Relaxed crystal structures

La3SnS6 (Cm), relaxed in r2SCAN+rVV10:
{"group": "Cm", "cell": {"a": 13.833, "b": 11.126, "c": 6.918, "beta": 88.61}, "sites": [["La", "2a", 0.1007, 0, 0], ["La", "2a", 0.8994, 0, 0.5018], ["La", "4b", 0.395, 0.1877, 0.0949], ["La", "4b", 0.6025, 0.188, 0.5903], ["Sn", "2a", 0.3322, 0, 0.5991], ["Sn", "2a", 0.669, 0, 0.1101], ["S", "2a", 0.2628, 0, 0.2633], ["S", "2a", 0.7271, 0, 0.7543], ["S", "2a", 0.4758, 0, 0.8394], ["S", "2a", 0.4881, 0, 0.3687], ["S", "4b", 0.2463, 0.1611, 0.7785], ["S", "4b", 0.7609, 0.1603, 0.2955], ["S", "4b", 0.0267, 0.1656, 0.2929], ["S", "4b", 0.9758, 0.1611, 0.7976]]}
